Relaxed structures from a DFT study of interstitial O at the asymmetric 35.4° grain boundary (1 -4 1)/(-11 -4 5) (Σ27) in bcc W

They can include metastable forms and reference structures, such as a clean host or a free molecule. Learned potentials proposed many of the starting structures, and made any amorphous part.

The boundary with its guest (O2W242), relaxed in r2SCAN:
244
Lattice="10.5103 0 0.0024 0.4777 12.1613 -0.0008 4.74 -2.2128 30.8649" pbc="T T T"
W 3.581 2.027 0.018
W 8.836 2.026 0.015
W 0.239 6.081 0
W 5.494 6.081 0
W 4.541 9.006 0.731
W 9.796 9.007 0.73
W 0.716 0.903 0.761
W 5.97 0.903 0.76
W 2.627 4.953 0.763
W 7.882 4.953 0.762
W 5.015 3.827 1.515
W 10.27 3.827 1.512
W 1.673 7.878 1.48
W 6.927 7.878 1.478
W 3.581 11.941 1.491
W 8.836 11.942 1.489
W 4.059 6.745 2.235
W 9.315 6.746 2.235
W 5.966 10.819 2.215
W 11.223 10.818 2.217
W 2.147 2.707 2.265
W 7.4 2.709 2.263
W 4.531 1.586 3.012
W 9.786 1.584 3.006
W 1.191 5.62 3.003
W 6.445 5.621 3.002
W 3.104 9.684 2.959
W 8.357 9.685 2.956
W 1.668 0.466 3.749
W 6.919 0.471 3.746
W 5.498 8.549 3.704
W 10.755 8.551 3.702
W 3.577 4.49 3.78
W 8.83 4.494 3.773
W 5.96 3.379 4.529
W 11.218 3.379 4.521
W 2.626 7.412 4.455
W 7.879 7.414 4.45
W 4.522 11.509 4.46
W 9.774 11.508 4.456
W 1.667 10.387 5.15
W 6.918 10.384 5.139
W 5.007 6.29 5.235
W 10.265 6.288 5.231
W 3.09 2.256 5.287
W 8.347 2.262 5.274
W 4.076 9.228 5.871
W 9.335 9.22 5.868
W 5.459 1.149 6.005
W 10.725 1.146 5.99
W 2.145 5.159 6.024
W 7.394 5.163 6.015
W 11.737 8.089 6.648
W 6.476 8.093 6.653
W 2.581 0.104 6.825
W 7.841 0.096 6.769
W 4.535 4.02 6.827
W 9.791 4.035 6.8
W 8.828 6.986 7.443
W 5.401 11.087 7.357
W 10.669 11.06 7.357
W 3.572 6.984 7.452
W 1.609 2.861 7.578
W 6.856 2.873 7.579
W 2.666 9.997 7.921
W 7.904 9.995 7.901
W 5.959 5.899 8.23
W 11.221 5.883 8.229
W 9.506 1.756 8.348
W 4.224 1.703 8.531
W 5.145 8.808 8.783
W 10.417 8.769 8.792
W 8.243 4.526 8.946
W 2.988 4.485 8.96
W 6.459 11.237 9.8
W 11.766 11.236 9.803
W 2.513 8.605 10.004
W 7.744 8.579 9.973
W 9.117 11.333 9.965
W 3.378 -0.631 10.06
O 8.663 1.183 10.121
W 1.717 1.701 10.211
W 6.713 1.721 10.153
W 5.47 4.049 10.174
W 10.769 4.006 10.161
W 4.108 6.457 10.236
W 9.385 6.451 10.241
W 4.988 9.242 11.284
W 10.241 9.239 11.288
W 6.436 6.852 11.363
W 11.698 6.852 11.363
W 4.018 2.205 11.588
W 2.61 4.542 11.599
W 7.876 4.531 11.589
W 9.342 2.252 11.706
W 5.484 -0.054 12.146
W 10.75 -0.065 12.152
W 7.411 9.775 12.36
W 12.664 9.778 12.376
W 3.55 7.406 12.679
W 8.802 7.395 12.673
W 5.01 5.055 12.812
W 10.271 5.066 12.819
W 6.438 2.735 12.961
W 11.7 2.746 12.984
W 2.63 0.449 13.194
W 7.888 0.443 13.275
W 4.515 10.285 13.615
W 9.77 10.281 13.63
W 5.959 7.919 13.873
W 11.214 7.924 13.88
W 7.388 5.601 14.084
W 12.642 5.601 14.089
W 3.574 3.274 14.255
W 8.83 3.286 14.266
W 4.991 0.974 14.514
W 10.26 0.971 14.529
W 6.918 10.786 14.82
W 12.179 10.787 14.833
W 3.088 8.459 15.13
W 8.345 8.463 15.129
W 4.523 6.129 15.339
W 9.78 6.136 15.35
W 5.955 3.811 15.513
W 11.212 3.817 15.525
W 7.391 1.484 15.735
W 12.647 1.487 15.734
W 3.556 -0.841 16.03
W 8.817 -0.84 16.044
W 5.475 8.975 16.335
W 10.744 8.972 16.35
W 6.905 6.66 16.598
W 12.161 6.672 16.608
W 3.093 4.346 16.775
W 8.347 4.345 16.78
W 4.521 2.022 16.984
W 9.776 2.027 16.991
W 5.965 -0.335 17.234
W 11.22 -0.339 17.249
W 7.848 9.503 17.589
W 13.105 9.497 17.67
W 4.035 7.2 17.88
W 9.297 7.211 17.903
W 5.464 4.88 18.044
W 10.725 4.891 18.052
W 12.185 2.541 18.184
W 6.933 2.551 18.19
W 3.071 0.168 18.487
W 8.324 0.172 18.503
W 4.985 10.011 18.712
W 10.251 10 18.718
W 6.393 7.694 19.157
W 7.859 5.415 19.275
W 13.125 5.404 19.265
W 11.717 7.742 19.276
W 4.037 3.094 19.5
W 9.299 3.094 19.501
W 5.494 0.708 19.575
W 10.747 0.704 19.58
W 6.35 3.495 20.623
W 11.627 3.489 20.627
W 4.966 5.94 20.703
W 10.265 5.897 20.69
W 9.022 8.226 20.711
W 14.018 8.245 20.653
O 7.065 8.766 20.745
W 12.357 10.578 20.803
W 6.618 -1.387 20.899
W 13.222 1.341 20.859
W 7.991 1.368 20.891
W 3.969 -1.29 21.061
W 9.276 -1.291 21.064
W 7.492 5.42 21.917
W 12.747 5.461 21.904
W 10.59 1.138 22.08
W 5.318 1.177 22.072
W 11.511 8.243 22.332
W 6.229 8.19 22.516
W 9.776 4.047 22.634
W 4.514 4.063 22.635
W 13.069 -0.05 22.942
W 7.831 -0.048 22.962
W 8.879 7.074 23.285
W 14.126 7.085 23.286
W 6.907 2.96 23.421
W 12.163 2.962 23.412
W 5.066 -1.114 23.507
W 10.334 -1.141 23.506
W 11.2 5.926 24.037
W 13.154 9.842 24.039
W 5.944 5.911 24.063
W 7.894 9.85 24.095
W 3.998 1.857 24.216
W 9.259 1.853 24.21
W 8.341 4.783 24.848
W 13.59 4.787 24.839
W 5.01 8.8 24.874
W 10.276 8.797 24.858
W 6.4 0.727 24.996
W 11.659 0.718 24.992
W 5.47 3.658 25.633
W 10.728 3.657 25.629
W 7.388 7.684 25.59
W 12.645 7.69 25.577
W 8.817 -0.438 25.725
W 14.068 -0.44 25.714
W 4.517 6.567 26.342
W 9.775 6.568 26.334
W 5.961 -1.562 26.407
W 11.213 -1.563 26.403
W 7.856 2.532 26.413
W 13.109 2.535 26.409
W 6.905 5.452 27.09
W 12.158 5.456 27.084
W 8.816 9.475 27.118
W 14.067 9.48 27.115
W 4.98 1.395 27.162
W 10.237 1.397 27.159
W 7.378 0.261 27.908
W 12.631 0.263 27.904
W 9.29 4.326 27.861
W 14.544 4.326 27.861
W 5.949 8.362 27.858
W 11.204 8.36 27.852
W 4.512 -0.871 28.646
W 9.769 -0.873 28.648
W 6.42 3.2 28.628
W 11.676 3.202 28.628
W 8.335 7.238 28.601
W 13.588 7.239 28.599
W 10.72 6.119 29.349
W 6.899 -1.996 29.374
W 12.154 -1.995 29.372
W 8.808 2.068 29.386
W 14.062 2.068 29.384
W 5.465 6.119 29.351
W 5.939 0.939 30.134
W 11.194 0.94 30.133
W 7.853 4.993 30.102
W 13.108 4.993 30.101
W 9.765 9.043 30.104
W 15.019 9.043 30.103
W 6.899 7.92 30.849
W 12.154 7.92 30.846

The boundary with its guests taken out again (W242), relaxed in r2SCAN:
242
Lattice="10.5103 0 0.0039 0.4777 12.1613 -0.0125 4.7584 -2.2474 30.7654" pbc="T T T"
W 3.581 2.026 0.018
W 8.836 2.026 0.018
W 0.239 6.081 0
W 5.494 6.081 0
W 4.541 9.008 0.729
W 9.796 9.008 0.729
W 0.716 0.902 0.762
W 5.971 0.902 0.762
W 2.627 4.952 0.763
W 7.882 4.952 0.763
W 5.015 3.826 1.514
W 10.27 3.826 1.514
W 1.673 7.88 1.476
W 6.928 7.88 1.476
W 3.58 11.942 1.491
W 8.836 11.942 1.491
W 4.06 6.745 2.232
W 9.315 6.745 2.232
W 5.967 10.82 2.216
W 11.222 10.82 2.216
W 2.146 2.706 2.266
W 7.401 2.706 2.266
W 4.53 1.585 3.011
W 9.785 1.585 3.012
W 1.191 5.618 3.001
W 6.447 5.618 3.001
W 3.104 9.685 2.955
W 8.359 9.685 2.955
W 5.5 8.55 3.699
W 10.755 8.55 3.699
W 1.667 0.469 3.758
W 6.922 0.469 3.758
W 3.576 4.49 3.776
W 8.831 4.49 3.776
W 2.626 7.412 4.446
W 7.882 7.412 4.446
W 5.959 3.375 4.528
W 11.214 3.375 4.528
W 4.523 11.512 4.46
W 9.778 11.512 4.46
W 1.666 10.386 5.144
W 6.921 10.386 5.144
W 5.01 6.287 5.226
W 10.265 6.287 5.226
W 3.089 2.258 5.286
W 8.344 2.258 5.286
W 4.078 9.225 5.861
W 9.334 9.225 5.861
W 5.454 1.149 6.008
W 10.71 1.149 6.008
W 2.143 5.158 6.016
W 7.399 5.158 6.015
W 6.483 8.091 6.643
W 11.738 8.091 6.643
W 2.58 0.113 6.833
W 7.835 0.113 6.832
W 4.539 4.021 6.816
W 9.794 4.021 6.816
W 5.401 11.076 7.347
W 10.656 11.076 7.347
W 3.575 6.986 7.435
W 8.83 6.986 7.435
W 1.616 2.867 7.573
W 6.871 2.867 7.573
W 2.666 9.998 7.905
W 7.921 9.998 7.905
W 5.963 5.887 8.213
W 11.218 5.887 8.213
W 4.168 1.711 8.487
W 9.423 1.711 8.487
W 5.155 8.8 8.768
W 10.41 8.8 8.768
W 2.987 4.508 8.937
W 8.242 4.508 8.937
W 6.5 11.247 9.769
W 11.755 11.247 9.769
W 3.391 -0.655 10.028
W 8.646 -0.656 10.028
W 2.513 8.577 9.958
W 7.768 8.576 9.957
W 5.508 3.951 10.096
W 10.763 3.951 10.096
W 1.756 1.678 10.183
W 7.01 1.679 10.183
W 4.136 6.439 10.212
W 9.391 6.438 10.212
W 6.454 6.82 11.32
W 11.709 6.82 11.32
W 5.001 9.226 11.253
W 10.256 9.226 11.253
W 4.054 2.166 11.534
W 9.309 2.166 11.534
W 2.631 4.507 11.561
W 7.886 4.507 11.561
W 5.491 -0.08 12.095
W 10.746 -0.08 12.095
W 7.419 9.749 12.326
W 12.674 9.749 12.326
W 3.563 7.375 12.639
W 8.818 7.375 12.639
W 5.026 5.021 12.761
W 10.281 5.021 12.761
W 6.449 2.707 12.92
W 11.704 2.707 12.92
W 2.646 0.416 13.151
W 7.901 0.416 13.151
W 4.527 10.256 13.579
W 9.782 10.256 13.579
W 5.971 7.889 13.833
W 11.226 7.889 13.833
W 7.401 5.569 14.04
W 12.656 5.569 14.04
W 3.584 3.243 14.202
W 8.839 3.243 14.202
W 5.011 0.944 14.462
W 10.266 0.944 14.462
W 6.935 10.756 14.776
W 12.19 10.756 14.776
W 3.099 8.431 15.083
W 8.355 8.431 15.083
W 4.536 6.099 15.296
W 9.791 6.099 15.296
W 5.966 3.783 15.466
W 11.221 3.783 15.466
W 7.403 1.451 15.678
W 12.658 1.451 15.678
W 3.568 -0.874 15.985
W 8.823 -0.874 15.985
W 5.491 8.938 16.3
W 10.746 8.938 16.3
W 6.918 6.639 16.559
W 12.173 6.639 16.559
W 3.102 4.313 16.721
W 8.357 4.313 16.721
W 4.532 1.992 16.928
W 9.787 1.992 16.928
W 5.975 -0.374 17.182
W 11.23 -0.374 17.182
W 7.857 9.466 17.611
W 13.112 9.466 17.611
W 4.054 7.174 17.841
W 9.309 7.174 17.841
W 5.477 4.861 18
W 10.732 4.861 18
W 6.94 2.507 18.123
W 12.195 2.507 18.123
W 3.083 0.133 18.436
W 8.338 0.133 18.436
W 5.011 9.962 18.666
W 10.266 9.962 18.666
W 7.871 5.375 19.201
W 13.126 5.375 19.201
W 6.449 7.716 19.227
W 11.704 7.716 19.227
W 4.049 3.062 19.442
W 9.304 3.062 19.442
W 5.502 0.655 19.508
W 10.757 0.655 19.508
W 6.366 3.444 20.55
W 11.622 3.443 20.55
W 8.747 8.203 20.578
W 14.002 8.203 20.578
W 4.994 5.931 20.666
W 10.25 5.93 20.666
W 7.112 10.537 20.733
W 12.367 10.537 20.733
W 7.989 1.306 20.804
W 13.244 1.305 20.804
W 4.002 -1.365 20.992
W 9.258 -1.365 20.992
W 7.516 5.373 21.824
W 12.771 5.374 21.824
W 5.348 1.081 21.993
W 10.603 1.081 21.994
W 6.335 8.171 22.275
W 11.59 8.171 22.275
W 4.539 3.995 22.548
W 9.794 3.995 22.548
W 7.837 -0.116 22.856
W 13.092 -0.116 22.856
W 8.887 7.014 23.189
W 14.142 7.014 23.189
W 6.928 2.896 23.326
W 12.183 2.896 23.326
W 5.102 -1.194 23.414
W 10.357 -1.194 23.414
W 5.963 5.861 23.946
W 11.218 5.861 23.946
W 7.923 9.768 23.929
W 13.178 9.768 23.928
W 4.02 1.791 24.119
W 9.275 1.791 24.119
W 8.359 4.724 24.746
W 13.614 4.724 24.746
W 5.048 8.732 24.753
W 10.303 8.732 24.754
W 6.424 0.657 24.9
W 11.679 0.657 24.901
W 5.493 3.595 25.535
W 10.748 3.595 25.535
W 7.414 7.623 25.476
W 12.669 7.624 25.475
W 8.836 -0.504 25.617
W 14.091 -0.504 25.617
W 4.543 6.506 26.233
W 9.798 6.506 26.233
W 5.98 -1.63 26.302
W 11.235 -1.63 26.302
W 7.876 2.47 26.315
W 13.131 2.47 26.315
W 6.926 5.392 26.985
W 12.182 5.392 26.985
W 8.835 9.413 27.004
W 14.09 9.413 27.004
W 5.003 1.332 27.062
W 10.258 1.331 27.062
W 5.973 8.297 27.75
W 11.228 8.297 27.75
W 7.399 0.196 27.806
W 12.654 0.196 27.806
W 9.311 4.263 27.76
W 14.566 4.263 27.76
W 4.535 -0.938 28.545
W 9.79 -0.938 28.545
W 6.442 3.136 28.529
W 11.697 3.136 28.529
W 8.357 7.176 28.495
W 13.612 7.176 28.495
W 5.488 6.056 29.247
W 10.743 6.056 29.247
W 6.922 -2.061 29.27
W 12.177 -2.061 29.27
W 8.829 2.002 29.285
W 14.084 2.002 29.285
W 5.961 0.873 30.032
W 11.217 0.873 30.032
W 7.876 4.93 29.998
W 13.131 4.93 29.998
W 9.786 8.98 29.999
W 15.041 8.98 29.999
W 6.922 7.856 30.744
W 12.177 7.856 30.744
